Relaxed point defects in YZr2N3 (I4/mmm)

Each is one defect in a periodic cell, named by the atoms that it adds and removes. Nearby atoms may have rearranged, and its site needn't be the most stable one. Unless it was free, the lattice is the bulk crystal's, which may come from another functional.

One Zr vacancy (N27Y9Zr17), relaxed in r2SCAN:
53
Lattice="-4.9699 -4.9699 -6.9984 -4.9699 4.9699 -6.9984 4.9699 4.9699 -6.9984" pbc="T T T"
Zr -3.363 3.363 -18.603
Zr -4.97 1.691 -16.366
N -3.207 3.207 -16.417
Zr -1.691 4.97 -16.366
N -4.97 1.668 -14.013
N -1.664 1.664 -13.996
Y -3.337 3.337 -14.043
N -1.668 4.97 -14.013
N 0 0 -11.682
Zr -1.607 -1.607 -11.604
N -6.628 0 -11.595
N -3.312 0 -11.595
Zr -1.607 1.607 -11.604
Zr 1.607 1.607 -11.604
Zr -4.97 1.672 -11.643
N -3.316 3.316 -11.604
N 0 3.312 -11.595
Zr -1.672 4.97 -11.643
N 0 6.628 -11.595
N -1.763 -1.763 -9.419
N -4.97 -1.635 -9.401
Zr -3.279 0 -9.368
N -4.97 1.635 -9.401
N -1.763 1.763 -9.419
N 1.763 1.763 -9.419
Zr 0 3.279 -9.368
N -1.635 4.97 -9.401
N 1.635 4.97 -9.401
Zr -3.341 3.341 -9.343
N -3.306 -3.306 -6.998
Y -4.97 -1.662 -6.999
Y -1.633 -1.633 -7.044
N -3.302 0 -7.014
Y -1.633 1.633 -7.044
Y 1.633 1.633 -7.044
Y -4.97 1.662 -6.999
N -3.306 3.306 -6.998
N 0 3.302 -7.014
N 3.306 3.306 -6.998
Y -1.662 4.97 -6.999
Y 1.662 4.97 -6.999
N 0 0 -6.745
Zr 0 0 -4.662
N -1.654 -1.654 -4.606
Zr -3.298 0 -4.644
N -1.654 1.654 -4.606
N 1.654 1.654 -4.606
Zr 0 3.298 -4.644
N 0 0 -2.398
Zr -1.629 -1.629 -2.345
Zr -1.629 1.629 -2.345
Zr 1.629 1.629 -2.345
Y 0 0 -0.024

One N vacancy (N26Y9Zr18), relaxed in r2SCAN:
53
Lattice="-4.9699 -4.9699 -6.9984 -4.9699 4.9699 -6.9984 4.9699 4.9699 -6.9984" pbc="T T T"
Zr -1.679 1.679 -16.356
N -3.321 3.321 -16.391
N -4.97 1.662 -13.997
N -1.671 1.671 -13.997
Y -3.3 3.3 -13.997
N -1.662 4.97 -13.997
Zr -4.97 -1.669 -11.646
N -6.626 0 -11.604
N -3.314 0 -11.604
N 0 0 -11.64
Zr -4.97 1.669 -11.646
Zr -1.679 1.679 -11.638
N -3.321 3.321 -11.603
N 0 3.314 -11.604
Zr -1.669 4.97 -11.646
Zr 1.669 4.97 -11.646
N 0 6.626 -11.604
Zr 0 0 -9.489
Zr -3.29 -3.29 -9.357
N -4.97 -1.656 -9.392
N -1.649 -1.649 -9.392
N -1.649 1.649 -9.392
N 1.649 1.649 -9.392
N -4.97 1.656 -9.392
Zr -3.29 3.29 -9.357
Zr 3.29 3.29 -9.357
N -1.656 4.97 -9.392
N 1.656 4.97 -9.392
Zr -6.639 0 -9.35
Zr -3.301 0 -9.35
Zr 0 3.301 -9.35
Zr 0 6.639 -9.35
N -3.299 -3.299 -6.998
Y -1.67 -1.67 -6.998
Y -4.97 -1.65 -6.998
N -3.307 0 -6.998
Y -4.97 1.65 -6.998
Y -1.67 1.67 -6.998
Y 1.67 1.67 -6.998
N -3.299 3.299 -6.998
N 0 3.307 -6.998
N 3.299 3.299 -6.998
Y -1.65 4.97 -6.998
Y 1.65 4.97 -6.998
Zr -3.29 -3.29 -4.639
N -1.649 -1.649 -4.605
N -1.649 1.649 -4.605
N 1.649 1.649 -4.605
Zr -3.29 3.29 -4.639
Zr 3.29 3.29 -4.639
Zr 0 0 -4.507
N 0 0 -2.357
Y 0 0 0
